Relaxed structures from a DFT study of acetone adsorbed on Co(0001), with a full layer of H in fcc hollows

They can include metastable forms and reference structures, such as a clean host or a free molecule. Learned potentials proposed many of the starting structures, and made any amorphous part.

A slab (C3Co64H22O, net moment 115.7 μB), relaxed in r2SCAN+rVV10 with the first 32 atoms held:
90
Lattice="9.8533 0 0 -4.9267 8.5332 0 0 0 28" pbc="T T F"
Co 0 1.422 5
Co 2.463 1.422 5
Co 4.927 1.422 5
Co 7.39 1.422 5
Co -1.232 3.555 5
Co 1.232 3.555 5
Co 3.695 3.555 5
Co 6.158 3.555 5
Co -2.463 5.689 5
Co 0 5.689 5
Co 2.463 5.689 5
Co 4.927 5.689 5
Co -3.695 7.822 5
Co -1.232 7.822 5
Co 1.232 7.822 5
Co 3.695 7.822 5
Co 1.232 0.711 7.001
Co 3.695 0.711 7.001
Co 6.158 0.711 7.001
Co 8.622 0.711 7.001
Co 0 2.844 7.001
Co 2.463 2.844 7.001
Co 4.927 2.844 7.001
Co 7.39 2.844 7.001
Co -1.232 4.978 7.001
Co 1.232 4.978 7.001
Co 3.695 4.978 7.001
Co 6.158 4.978 7.001
Co -2.463 7.111 7.001
Co 0 7.111 7.001
Co 2.463 7.111 7.001
Co 4.927 7.111 7.001
Co -0.024 1.437 9.055
Co 2.439 1.437 9.053
Co 4.903 1.437 9.052
Co 7.367 1.437 9.053
Co -1.256 3.57 9.055
Co 1.206 3.57 9.054
Co 3.67 3.57 9.051
Co 6.135 3.571 9.053
Co -2.487 5.703 9.055
Co -0.025 5.702 9.054
Co 2.439 5.703 9.055
Co 4.903 5.703 9.054
Co -3.719 7.836 9.053
Co -1.256 7.836 9.053
Co 1.208 7.836 9.052
Co 3.671 7.837 9.055
Co 1.205 0.728 11.036
Co 3.671 0.725 11.024
Co 6.137 0.727 11.03
Co 8.6 0.725 11.035
Co -0.021 2.856 11.038
Co 2.434 2.861 11.036
Co 4.907 2.859 11.029
Co 7.365 2.859 11.039
Co -1.257 4.995 11.039
Co 1.21 4.992 11.037
Co 3.67 4.992 11.036
Co 6.137 4.993 11.036
Co -2.486 7.122 11.035
Co -0.023 7.119 11.035
Co 2.44 7.123 11.035
Co 4.904 7.125 11.039
H 2.433 0.007 11.944
H 4.918 0.003 11.94
H 3.672 2.16 11.938
H 7.37 0.01 11.954
H 9.833 0.012 11.964
H 1.218 2.143 11.97
H 6.135 2.142 11.962
H 8.6 2.146 11.964
H -0.02 4.279 11.958
H 2.444 4.277 11.966
H 4.906 4.281 11.954
H 7.369 4.277 11.968
H -1.25 6.418 11.968
H 1.211 6.413 11.965
H 3.675 6.412 11.965
H 6.138 6.412 11.965
H 6.647 0.956 14.293
H 5.33 3.178 14.262
O 3.544 0.642 14.366
C 4.556 1.227 14.692
H 3.6 3.147 14.701
H 0.829 7.983 14.652
C 5.861 0.504 14.903
C 4.578 2.718 14.909
H 6.176 0.607 15.946
H 4.873 2.941 15.938

A slab (C3Co64H22O, net moment 115.7 μB), relaxed in r2SCAN+rVV10 with the first 32 atoms held:
90
Lattice="9.8533 0 0 -4.9267 8.5332 0 0 0 28" pbc="T T F"
Co 0 1.422 5
Co 2.463 1.422 5
Co 4.927 1.422 5
Co 7.39 1.422 5
Co -1.232 3.555 5
Co 1.232 3.555 5
Co 3.695 3.555 5
Co 6.158 3.555 5
Co -2.463 5.689 5
Co 0 5.689 5
Co 2.463 5.689 5
Co 4.927 5.689 5
Co -3.695 7.822 5
Co -1.232 7.822 5
Co 1.232 7.822 5
Co 3.695 7.822 5
Co 1.232 0.711 7.001
Co 3.695 0.711 7.001
Co 6.158 0.711 7.001
Co 8.622 0.711 7.001
Co 0 2.844 7.001
Co 2.463 2.844 7.001
Co 4.927 2.844 7.001
Co 7.39 2.844 7.001
Co -1.232 4.978 7.001
Co 1.232 4.978 7.001
Co 3.695 4.978 7.001
Co 6.158 4.978 7.001
Co -2.463 7.111 7.001
Co 0 7.111 7.001
Co 2.463 7.111 7.001
Co 4.927 7.111 7.001
Co -0.024 1.437 9.05
Co 2.44 1.437 9.053
Co 4.902 1.437 9.054
Co 7.364 1.438 9.051
Co -1.257 3.571 9.053
Co 1.208 3.571 9.053
Co 3.671 3.571 9.054
Co 6.133 3.571 9.054
Co -2.488 5.703 9.056
Co -0.025 5.703 9.055
Co 2.439 5.703 9.054
Co 4.902 5.702 9.054
Co -3.719 7.835 9.053
Co -1.256 7.836 9.056
Co 1.207 7.837 9.055
Co 3.67 7.835 9.051
Co 1.212 0.723 11.028
Co 3.671 0.725 11.04
Co 6.135 0.724 11.035
Co 8.595 0.724 11.024
Co -0.024 2.862 11.027
Co 2.442 2.86 11.034
Co 4.901 2.858 11.036
Co 7.365 2.861 11.032
Co -1.256 4.99 11.039
Co 1.208 4.991 11.04
Co 3.67 4.99 11.036
Co 6.135 4.993 11.04
Co -2.488 7.126 11.04
Co -0.022 7.125 11.037
Co 2.439 7.125 11.037
Co 4.905 7.124 11.033
H 9.826 0.015 11.942
H 1.216 2.148 11.94
H 8.598 2.139 11.94
H 2.447 0.011 11.966
H 4.907 0.015 11.964
H 7.373 0.013 11.961
H 3.672 2.144 11.965
H 6.137 2.146 11.956
H -0.02 4.282 11.964
H 2.441 4.277 11.966
H 4.905 4.279 11.963
H 7.371 4.277 11.967
H -1.252 6.412 11.962
H 1.214 6.412 11.967
H 3.674 6.412 11.957
H 6.137 6.414 11.967
H 6.995 1.257 14.336
H 3.443 7.602 14.292
O 0.243 1.642 14.381
C 9.098 1.039 14.715
H 7.86 2.788 14.654
H 5.169 7.674 14.739
C 7.78 1.738 14.927
C 4.181 8.082 14.94
H 7.482 1.65 15.975
H 3.886 7.858 15.969

A slab (C3Co64H22O, net moment 115.7 μB), relaxed in r2SCAN+rVV10 with the first 32 atoms held:
90
Lattice="9.8533 0 0 -4.9267 8.5332 0 0 0 28" pbc="T T F"
Co 0 1.422 5
Co 2.463 1.422 5
Co 4.927 1.422 5
Co 7.39 1.422 5
Co -1.232 3.555 5
Co 1.232 3.555 5
Co 3.695 3.555 5
Co 6.158 3.555 5
Co -2.463 5.689 5
Co 0 5.689 5
Co 2.463 5.689 5
Co 4.927 5.689 5
Co -3.695 7.822 5
Co -1.232 7.822 5
Co 1.232 7.822 5
Co 3.695 7.822 5
Co 1.232 0.711 7.001
Co 3.695 0.711 7.001
Co 6.158 0.711 7.001
Co 8.622 0.711 7.001
Co 0 2.844 7.001
Co 2.463 2.844 7.001
Co 4.927 2.844 7.001
Co 7.39 2.844 7.001
Co -1.232 4.978 7.001
Co 1.232 4.978 7.001
Co 3.695 4.978 7.001
Co 6.158 4.978 7.001
Co -2.463 7.111 7.001
Co 0 7.111 7.001
Co 2.463 7.111 7.001
Co 4.927 7.111 7.001
Co -0.025 1.435 9.054
Co 2.438 1.436 9.055
Co 4.902 1.436 9.055
Co 7.366 1.435 9.055
Co -1.256 3.569 9.052
Co 1.207 3.569 9.052
Co 3.67 3.57 9.054
Co 6.133 3.57 9.052
Co -2.489 5.703 9.052
Co -0.024 5.703 9.052
Co 2.439 5.704 9.054
Co 4.901 5.704 9.055
Co -3.721 7.836 9.054
Co -1.256 7.836 9.052
Co 1.208 7.837 9.054
Co 3.67 7.836 9.055
Co 1.21 0.725 11.037
Co 3.67 0.725 11.036
Co 6.135 0.726 11.037
Co 8.596 0.728 11.039
Co -0.024 2.852 11.035
Co 2.439 2.856 11.035
Co 4.904 2.858 11.039
Co 7.367 2.853 11.033
Co -1.255 4.991 11.022
Co 1.209 4.993 11.032
Co 3.673 4.991 11.035
Co 6.13 4.995 11.034
Co -2.494 7.127 11.036
Co -0.021 7.125 11.032
Co 2.438 7.125 11.04
Co 4.906 7.122 11.038
H -0.012 4.269 11.941
H 7.358 4.273 11.936
H -1.256 6.424 11.939
H 2.443 0.011 11.966
H 4.905 0.013 11.958
H 7.369 0.011 11.967
H 9.832 0.012 11.959
H 1.21 2.146 11.964
H 3.674 2.145 11.963
H 6.137 2.145 11.964
H 8.604 2.152 11.969
H 2.443 4.276 11.955
H 4.907 4.278 11.965
H 1.208 6.408 11.966
H 3.673 6.412 11.963
H 6.144 6.41 11.971
H 1.537 5.039 14.287
H 0.287 7.307 14.271
O -1.569 4.822 14.367
H 0.603 3.564 14.661
C -0.542 5.377 14.697
H -1.443 7.322 14.713
C 0.741 4.615 14.906
C -0.477 6.865 14.919
H 1.067 4.715 15.945
H -0.174 7.077 15.948

A slab (C3Co64H22O, net moment 115.7 μB), relaxed in r2SCAN+rVV10 with the first 32 atoms held:
90
Lattice="9.8533 0 0 -4.9267 8.5332 0 0 0 28" pbc="T T F"
Co 0 1.422 5
Co 2.463 1.422 5
Co 4.927 1.422 5
Co 7.39 1.422 5
Co -1.232 3.555 5
Co 1.232 3.555 5
Co 3.695 3.555 5
Co 6.158 3.555 5
Co -2.463 5.689 5
Co 0 5.689 5
Co 2.463 5.689 5
Co 4.927 5.689 5
Co -3.695 7.822 5
Co -1.232 7.822 5
Co 1.232 7.822 5
Co 3.695 7.822 5
Co 1.232 0.711 7.001
Co 3.695 0.711 7.001
Co 6.158 0.711 7.001
Co 8.622 0.711 7.001
Co 0 2.844 7.001
Co 2.463 2.844 7.001
Co 4.927 2.844 7.001
Co 7.39 2.844 7.001
Co -1.232 4.978 7.001
Co 1.232 4.978 7.001
Co 3.695 4.978 7.001
Co 6.158 4.978 7.001
Co -2.463 7.111 7.001
Co 0 7.111 7.001
Co 2.463 7.111 7.001
Co 4.927 7.111 7.001
Co -0.026 1.436 9.05
Co 2.439 1.436 9.053
Co 4.901 1.436 9.056
Co 7.363 1.437 9.054
Co -1.259 3.57 9.052
Co 1.207 3.57 9.05
Co 3.671 3.57 9.054
Co 6.132 3.569 9.055
Co -2.489 5.703 9.055
Co -0.026 5.703 9.055
Co 2.438 5.703 9.054
Co 4.901 5.701 9.054
Co -3.72 7.835 9.053
Co -1.257 7.836 9.055
Co 1.206 7.836 9.056
Co 3.669 7.835 9.052
Co 1.211 0.722 11.025
Co 3.669 0.725 11.041
Co 6.135 0.724 11.039
Co 8.591 0.724 11.027
Co -0.027 2.862 11.027
Co 2.443 2.858 11.031
Co 4.9 2.857 11.04
Co 7.365 2.857 11.033
Co -1.255 4.99 11.036
Co 1.206 4.991 11.037
Co 3.671 4.993 11.037
Co 6.133 4.994 11.038
Co -2.489 7.125 11.041
Co -0.024 7.123 11.036
Co 2.44 7.125 11.041
Co 4.903 7.118 11.031
H 9.824 0.005 11.931
H 8.61 2.143 11.949
H 1.204 2.155 11.935
H 2.447 0.007 11.965
H 4.905 0.012 11.962
H 7.369 0.01 11.967
H 3.671 2.142 11.969
H 6.138 2.145 11.965
H -0.022 4.274 11.965
H 2.442 4.279 11.959
H 4.905 4.279 11.964
H 7.369 4.279 11.96
H -1.254 6.41 11.962
H 1.212 6.409 11.965
H 3.673 6.413 11.965
H 6.138 6.415 11.967
H -1.342 3.324 14.333
H 1.206 3.763 14.32
O 0.393 0.753 14.377
H 2.301 2.39 14.642
C 0.214 1.902 14.72
H 7.934 1.691 14.769
C 1.36 2.861 14.918
C -1.167 2.451 14.97
H -1.251 2.796 16.004
H 1.398 3.179 15.964

A slab (C3Co64H22O, net moment 115.8 μB), relaxed in r2SCAN+rVV10 with the first 32 atoms held:
90
Lattice="9.8533 0 0 -4.9267 8.5332 0 0 0 28" pbc="T T F"
Co 0 1.422 5
Co 2.463 1.422 5
Co 4.927 1.422 5
Co 7.39 1.422 5
Co -1.232 3.555 5
Co 1.232 3.555 5
Co 3.695 3.555 5
Co 6.158 3.555 5
Co -2.463 5.689 5
Co 0 5.689 5
Co 2.463 5.689 5
Co 4.927 5.689 5
Co -3.695 7.822 5
Co -1.232 7.822 5
Co 1.232 7.822 5
Co 3.695 7.822 5
Co 1.232 0.711 7.001
Co 3.695 0.711 7.001
Co 6.158 0.711 7.001
Co 8.622 0.711 7.001
Co 0 2.844 7.001
Co 2.463 2.844 7.001
Co 4.927 2.844 7.001
Co 7.39 2.844 7.001
Co -1.232 4.978 7.001
Co 1.232 4.978 7.001
Co 3.695 4.978 7.001
Co 6.158 4.978 7.001
Co -2.463 7.111 7.001
Co 0 7.111 7.001
Co 2.463 7.111 7.001
Co 4.927 7.111 7.001
Co 4.908 1.442 9.041
Co 7.369 1.443 9.045
Co -1.247 3.565 9.034
Co 3.667 3.565 9.036
Co -2.49 5.7 9.049
Co -0.029 5.698 9.041
Co 2.448 5.701 9.04
Co -3.717 7.843 9.034
Co -1.259 7.831 9.041
Co 3.677 7.833 9.044
Co -0.019 1.436 9.073
Co 2.437 1.44 9.076
Co 1.212 3.564 9.074
Co 6.137 3.572 9.052
Co 4.905 5.702 9.051
Co 1.208 7.836 9.055
Co 3.718 0.7 10.987
Co 6.137 0.72 11.046
Co 8.562 0.698 11.003
Co 4.912 2.865 11.021
Co 7.363 2.862 11.027
Co -1.266 4.997 11.016
Co 1.218 5.038 10.989
Co 3.684 4.987 11.022
Co 6.136 4.991 11.034
Co -2.487 7.111 11.018
Co -0.02 7.124 11.049
Co 2.438 7.125 11.034
Co 4.914 7.12 11.023
Co 1.204 0.736 11.099
Co -0.013 2.842 11.087
Co 2.435 2.859 11.121
H 3.729 2.108 11.927
H 8.548 2.108 11.939
H -0.014 4.339 11.895
H 2.445 4.351 11.944
H 3.678 6.411 11.933
H -2.432 8.518 11.908
H 4.848 8.514 11.947
H 4.924 0 11.982
H 7.359 0 11.973
H 6.138 2.148 11.956
H 4.907 4.281 11.963
H 7.373 4.277 11.961
H -1.253 6.41 11.96
H 1.214 6.426 11.973
H 6.138 6.412 11.962
O 1.195 2.138 12.516
C 1.052 2.037 13.941
H 2.543 0.474 14.106
H 0.208 1.354 14.11
H -0.214 3.785 14.119
H 1.52 4.111 14.299
H 3.163 2.114 14.369
C 2.314 1.448 14.541
C 0.723 3.398 14.523
H 2.187 1.322 15.618
H 0.624 3.322 15.608

A slab (C3Co64H22O, net moment 115.8 μB), relaxed in r2SCAN+rVV10 with the first 32 atoms held:
90
Lattice="9.8533 0 0 -4.9267 8.5332 0 0 0 28" pbc="T T F"
Co 0 1.422 5
Co 2.463 1.422 5
Co 4.927 1.422 5
Co 7.39 1.422 5
Co -1.232 3.555 5
Co 1.232 3.555 5
Co 3.695 3.555 5
Co 6.158 3.555 5
Co -2.463 5.689 5
Co 0 5.689 5
Co 2.463 5.689 5
Co 4.927 5.689 5
Co -3.695 7.822 5
Co -1.232 7.822 5
Co 1.232 7.822 5
Co 3.695 7.822 5
Co 1.232 0.711 7.001
Co 3.695 0.711 7.001
Co 6.158 0.711 7.001
Co 8.622 0.711 7.001
Co 0 2.844 7.001
Co 2.463 2.844 7.001
Co 4.927 2.844 7.001
Co 7.39 2.844 7.001
Co -1.232 4.978 7.001
Co 1.232 4.978 7.001
Co 3.695 4.978 7.001
Co 6.158 4.978 7.001
Co -2.463 7.111 7.001
Co 0 7.111 7.001
Co 2.463 7.111 7.001
Co 4.927 7.111 7.001
Co 4.903 1.442 9.046
Co 7.364 1.444 9.043
Co -1.25 3.566 9.037
Co 3.664 3.565 9.034
Co -0.032 5.7 9.043
Co 2.445 5.7 9.041
Co 4.904 5.701 9.049
Co -3.719 7.843 9.035
Co -1.261 7.832 9.046
Co 3.676 7.832 9.041
Co -0.021 1.44 9.075
Co 2.436 1.437 9.077
Co 1.205 3.564 9.074
Co 6.134 3.572 9.053
Co -2.49 5.701 9.053
Co 1.207 7.836 9.057
Co 3.715 0.699 11.003
Co 6.138 0.72 11.046
Co 8.556 0.701 10.991
Co 4.907 2.864 11.028
Co 7.361 2.864 11.024
Co -1.264 4.993 11.023
Co 1.21 5.039 10.99
Co 3.686 4.988 11.016
Co 6.134 4.992 11.037
Co -2.489 7.117 11.029
Co -0.018 7.124 11.046
Co 2.437 7.126 11.04
Co 4.912 7.112 11.013
Co 1.215 0.736 11.098
Co 2.431 2.849 11.097
Co -0.016 2.851 11.111
H 3.724 2.109 11.942
H 8.546 2.108 11.935
H -0.016 4.343 11.926
H 2.444 4.342 11.913
H 3.675 6.411 11.934
H -2.425 8.517 11.945
H 4.848 8.514 11.907
H 4.924 0.002 11.983
H 7.361 -0.001 11.977
H 6.138 2.148 11.956
H 4.905 4.281 11.967
H 7.369 4.279 11.964
H -1.254 6.409 11.957
H 1.217 6.425 11.977
H 6.136 6.413 11.967
O 1.227 2.135 12.514
C 1.391 2.061 13.938
H 0.468 0.112 14.12
H 2.398 1.651 14.103
H 2.051 4.116 14.105
H -0.65 1.476 14.307
H 0.312 3.878 14.355
C 0.359 1.118 14.526
C 1.302 3.451 14.536
H 0.479 1.068 15.61
H 1.465 3.402 15.614

A slab (C3Co64H22O, net moment 98.7 μB), relaxed in rev-vdW-DF2 with the first 32 atoms held:
90
Lattice="9.8918 0 0 -4.9459 8.5665 0 0 0 28.1092" pbc="T T F"
Co 0 1.428 5.019
Co 2.473 1.428 5.019
Co 4.946 1.428 5.019
Co 7.419 1.428 5.019
Co -1.237 3.569 5.019
Co 1.237 3.569 5.019
Co 3.709 3.569 5.019
Co 6.182 3.569 5.019
Co -2.473 5.711 5.019
Co 0 5.711 5.019
Co 2.473 5.711 5.019
Co 4.946 5.711 5.019
Co -3.709 7.853 5.019
Co -1.237 7.853 5.019
Co 1.237 7.853 5.019
Co 3.709 7.853 5.019
Co 1.237 0.714 7.028
Co 3.709 0.714 7.028
Co 6.182 0.714 7.028
Co 8.656 0.714 7.028
Co 0 2.855 7.028
Co 2.473 2.855 7.028
Co 4.946 2.855 7.028
Co 7.419 2.855 7.028
Co -1.237 4.997 7.028
Co 1.237 4.997 7.028
Co 3.709 4.997 7.028
Co 6.182 4.997 7.028
Co -2.473 7.139 7.028
Co 0 7.139 7.028
Co 2.473 7.139 7.028
Co 4.946 7.139 7.028
Co -0.002 1.429 9.048
Co 2.471 1.429 9.047
Co 4.945 1.429 9.046
Co 7.418 1.429 9.047
Co -1.238 3.57 9.049
Co 1.234 3.57 9.048
Co 3.708 3.571 9.047
Co 6.182 3.571 9.047
Co -2.474 5.711 9.048
Co -0.001 5.711 9.048
Co 2.471 5.712 9.048
Co 4.945 5.712 9.049
Co -3.711 7.853 9.049
Co -1.238 7.852 9.047
Co 1.235 7.853 9.047
Co 3.708 7.853 9.049
Co 1.235 0.715 11.029
Co 3.706 0.714 11.024
Co 6.18 0.715 11.026
Co 8.654 0.715 11.03
Co 0 2.856 11.031
Co 2.469 2.857 11.027
Co 4.943 2.857 11.025
Co 7.417 2.857 11.03
Co -1.238 5 11.031
Co 1.234 4.998 11.031
Co 3.707 4.999 11.029
Co 6.181 4.999 11.03
Co -2.475 7.14 11.029
Co -0.002 7.138 11.027
Co 2.471 7.139 11.029
Co 4.944 7.14 11.031
H 2.464 0.001 11.948
H 7.413 0.002 11.948
H 6.175 2.143 11.948
H 3.703 2.151 11.941
H 4.94 4.286 11.948
H -0.001 8.565 11.941
H 9.887 0.003 11.954
H 1.236 2.144 11.954
H 8.65 2.144 11.954
H -0.005 4.286 11.953
H 2.469 4.285 11.953
H 7.413 4.286 11.954
H -1.24 6.432 11.954
H 1.231 6.429 11.953
H 3.704 6.427 11.953
H 6.177 6.428 11.954
H 6.489 0.8 14.308
H 5.222 3.092 14.305
O 3.379 0.58 14.476
C 4.415 1.15 14.782
H 3.489 3.096 14.784
H 0.621 7.895 14.775
C 5.711 0.397 14.977
C 4.471 2.649 14.979
H 6.079 0.537 16.006
H 4.793 2.884 16.006

A slab (C3Co64H22O, net moment 100.5 μB), relaxed in vdW-DF2 with the first 32 atoms held:
90
Lattice="10.2031 0 0 -5.1016 8.8362 0 0 0 28.994" pbc="T T F"
Co 0 1.472 5.178
Co 2.55 1.472 5.178
Co 5.102 1.472 5.178
Co 7.652 1.472 5.178
Co -1.276 3.681 5.178
Co 1.276 3.681 5.178
Co 3.826 3.681 5.178
Co 6.377 3.681 5.178
Co -2.55 5.891 5.178
Co 0 5.891 5.178
Co 2.55 5.891 5.178
Co 5.102 5.891 5.178
Co -3.826 8.1 5.178
Co -1.276 8.1 5.178
Co 1.276 8.1 5.178
Co 3.826 8.1 5.178
Co 1.276 0.736 7.25
Co 3.826 0.736 7.25
Co 6.377 0.736 7.25
Co 8.928 0.736 7.25
Co 0 2.945 7.25
Co 2.55 2.945 7.25
Co 5.102 2.945 7.25
Co 7.652 2.945 7.25
Co -1.276 5.155 7.25
Co 1.276 5.155 7.25
Co 3.826 5.155 7.25
Co 6.377 5.155 7.25
Co -2.55 7.363 7.25
Co 0 7.363 7.25
Co 2.55 7.363 7.25
Co 5.102 7.363 7.25
Co -0.003 1.475 9.333
Co 2.547 1.474 9.331
Co 5.099 1.474 9.33
Co 7.65 1.474 9.332
Co -1.278 3.683 9.334
Co 1.272 3.684 9.333
Co 3.823 3.684 9.331
Co 6.375 3.684 9.332
Co -2.554 5.891 9.333
Co -0.003 5.891 9.333
Co 2.548 5.892 9.334
Co 5.099 5.892 9.334
Co -3.829 8.101 9.334
Co -1.278 8.1 9.332
Co 1.273 8.101 9.332
Co 3.823 8.101 9.334
Co 1.27 0.739 11.379
Co 3.821 0.737 11.369
Co 6.373 0.738 11.375
Co 8.924 0.739 11.381
Co -0.003 2.947 11.382
Co 2.544 2.949 11.376
Co 5.098 2.949 11.373
Co 7.648 2.948 11.38
Co -1.28 5.158 11.381
Co 1.271 5.157 11.382
Co 3.821 5.157 11.379
Co 6.373 5.157 11.38
Co -2.556 7.365 11.379
Co -0.005 7.363 11.378
Co 2.546 7.365 11.38
Co 5.098 7.366 11.381
H 2.539 0.002 12.259
H 5.097 0.002 12.259
H 7.642 0.005 12.271
H 10.194 0.004 12.273
H 1.271 2.214 12.273
H 3.818 2.219 12.254
H 6.365 2.213 12.269
H 8.919 2.214 12.273
H -0.008 4.423 12.272
H 2.543 4.421 12.273
H 5.093 4.42 12.27
H 7.644 4.422 12.274
H -1.282 6.635 12.273
H 1.267 6.632 12.274
H 3.817 6.631 12.273
H 6.368 6.631 12.273
H 6.469 1.077 14.751
H 5 3.267 14.764
O 3.385 0.581 14.892
C 4.363 1.247 15.206
H 3.271 3.11 15.18
H 0.586 8.378 15.219
C 5.733 0.612 15.415
C 4.275 2.757 15.407
H 6.075 0.786 16.44
H 4.532 3.011 16.44

A slab (C3Co64H22O, net moment 98.9 μB), relaxed in rev-vdW-DF2 with the first 32 atoms held:
90
Lattice="9.8918 0 0 -4.9459 8.5665 0 0 0 28.1092" pbc="T T F"
Co 0 1.428 5.019
Co 2.473 1.428 5.019
Co 4.946 1.428 5.019
Co 7.419 1.428 5.019
Co -1.237 3.569 5.019
Co 1.237 3.569 5.019
Co 3.709 3.569 5.019
Co 6.182 3.569 5.019
Co -2.473 5.711 5.019
Co 0 5.711 5.019
Co 2.473 5.711 5.019
Co 4.946 5.711 5.019
Co -3.709 7.853 5.019
Co -1.237 7.853 5.019
Co 1.237 7.853 5.019
Co 3.709 7.853 5.019
Co 1.237 0.714 7.028
Co 3.709 0.714 7.028
Co 6.182 0.714 7.028
Co 8.656 0.714 7.028
Co 0 2.855 7.028
Co 2.473 2.855 7.028
Co 4.946 2.855 7.028
Co 7.419 2.855 7.028
Co -1.237 4.997 7.028
Co 1.237 4.997 7.028
Co 3.709 4.997 7.028
Co 6.182 4.997 7.028
Co -2.473 7.139 7.028
Co 0 7.139 7.028
Co 2.473 7.139 7.028
Co 4.946 7.139 7.028
Co 4.946 1.433 9.042
Co 7.416 1.43 9.043
Co -1.23 3.564 9.048
Co 6.181 3.572 9.04
Co -2.477 5.71 9.037
Co -0.004 5.712 9.04
Co 2.477 5.711 9.042
Co 4.948 5.71 9.041
Co -3.711 7.861 9.048
Co -1.241 7.851 9.04
Co 1.235 7.853 9.046
Co 3.711 7.851 9.044
Co 0.001 1.429 9.059
Co 2.468 1.432 9.062
Co 1.237 3.565 9.061
Co 3.701 3.566 9.052
Co 3.737 0.699 10.997
Co 6.18 0.714 11.033
Co 8.625 0.697 11.007
Co 4.954 2.858 11.019
Co 7.408 2.858 11.018
Co -1.247 5.007 11.01
Co 1.238 5.032 10.997
Co 3.714 5.005 11.021
Co 6.181 4.998 11.023
Co -2.472 7.128 11.013
Co -0.002 7.139 11.032
Co 2.468 7.141 11.031
Co 4.941 7.132 11.021
Co 1.229 0.724 11.081
Co 0.007 2.847 11.082
Co 2.466 2.858 11.099
H 3.76 2.123 11.931
H 8.6 2.123 11.934
H -2.47 4.283 11.942
H -0.015 4.338 11.906
H 2.479 4.348 11.938
H 4.938 4.284 11.947
H -3.713 6.433 11.945
H -1.247 6.424 11.949
H -2.438 8.533 11.911
H 4.895 8.533 11.94
H 7.409 0.001 11.962
H 6.177 2.149 11.951
H 1.229 6.432 11.96
H 3.711 6.424 11.951
H -0.002 8.565 11.958
O 1.212 2.135 12.481
C 1.065 2.042 13.92
H 2.404 0.336 14.092
H 0.159 1.426 14.083
H -0.05 3.903 14.096
H 3.191 1.922 14.326
H 1.717 4.076 14.295
C 2.275 1.341 14.516
C 0.852 3.429 14.507
H 2.144 1.243 15.604
H 0.736 3.352 15.598

A slab (C3Co64H22O, net moment 101 μB), relaxed in vdW-DF2 with the first 32 atoms held:
90
Lattice="10.2031 0 0 -5.1016 8.8362 0 0 0 28.994" pbc="T T F"
Co 0 1.472 5.178
Co 2.55 1.472 5.178
Co 5.102 1.472 5.178
Co 7.652 1.472 5.178
Co -1.276 3.681 5.178
Co 1.276 3.681 5.178
Co 3.826 3.681 5.178
Co 6.377 3.681 5.178
Co -2.55 5.891 5.178
Co 0 5.891 5.178
Co 2.55 5.891 5.178
Co 5.102 5.891 5.178
Co -3.826 8.1 5.178
Co -1.276 8.1 5.178
Co 1.276 8.1 5.178
Co 3.826 8.1 5.178
Co 1.276 0.736 7.25
Co 3.826 0.736 7.25
Co 6.377 0.736 7.25
Co 8.928 0.736 7.25
Co 0 2.945 7.25
Co 2.55 2.945 7.25
Co 5.102 2.945 7.25
Co 7.652 2.945 7.25
Co -1.276 5.155 7.25
Co 1.276 5.155 7.25
Co 3.826 5.155 7.25
Co 6.377 5.155 7.25
Co -2.55 7.363 7.25
Co 0 7.363 7.25
Co 2.55 7.363 7.25
Co 5.102 7.363 7.25
Co 5.101 1.478 9.327
Co 7.648 1.476 9.329
Co -1.269 3.676 9.328
Co 3.815 3.678 9.332
Co 6.374 3.685 9.325
Co -2.557 5.89 9.321
Co -0.006 5.892 9.326
Co 2.554 5.891 9.328
Co 5.103 5.889 9.324
Co -3.83 8.11 9.329
Co -1.281 8.098 9.325
Co 1.272 8.101 9.332
Co 3.827 8.097 9.329
Co 0.002 1.475 9.352
Co 2.542 1.479 9.354
Co 1.275 3.675 9.354
Co 3.856 0.721 11.343
Co 1.274 5.192 11.344
Co 1.263 0.743 11.441
Co 6.373 0.736 11.385
Co 8.893 0.718 11.355
Co 0.003 2.937 11.441
Co 5.108 2.949 11.368
Co 7.639 2.948 11.368
Co -1.29 5.164 11.36
Co 3.829 5.163 11.37
Co 6.373 5.156 11.372
Co -2.552 7.351 11.36
Co -0.003 7.363 11.385
Co 2.543 7.365 11.383
Co 5.093 7.355 11.37
Co 2.547 2.95 11.462
H -0.02 4.473 12.228
H -2.518 8.802 12.226
H 3.875 2.191 12.255
H 6.368 2.214 12.271
H 8.869 2.191 12.256
H 5.093 4.421 12.266
H 7.647 4.421 12.262
H 2.555 4.482 12.259
H -1.286 6.63 12.27
H 1.266 6.638 12.284
H 3.823 6.627 12.273
H 6.37 6.634 12.265
H -0.001 8.832 12.281
H 2.535 8.834 12.286
H 5.048 8.801 12.262
O 1.253 2.198 12.882
C 1.101 2.111 14.344
H 2.256 0.271 14.519
H 0.147 1.594 14.506
H 0.198 4.087 14.528
H 3.209 1.751 14.74
H 1.958 4.067 14.752
C 2.243 1.278 14.938
C 1.031 3.52 14.944
H 2.113 1.199 16.02
H 0.891 3.448 16.026
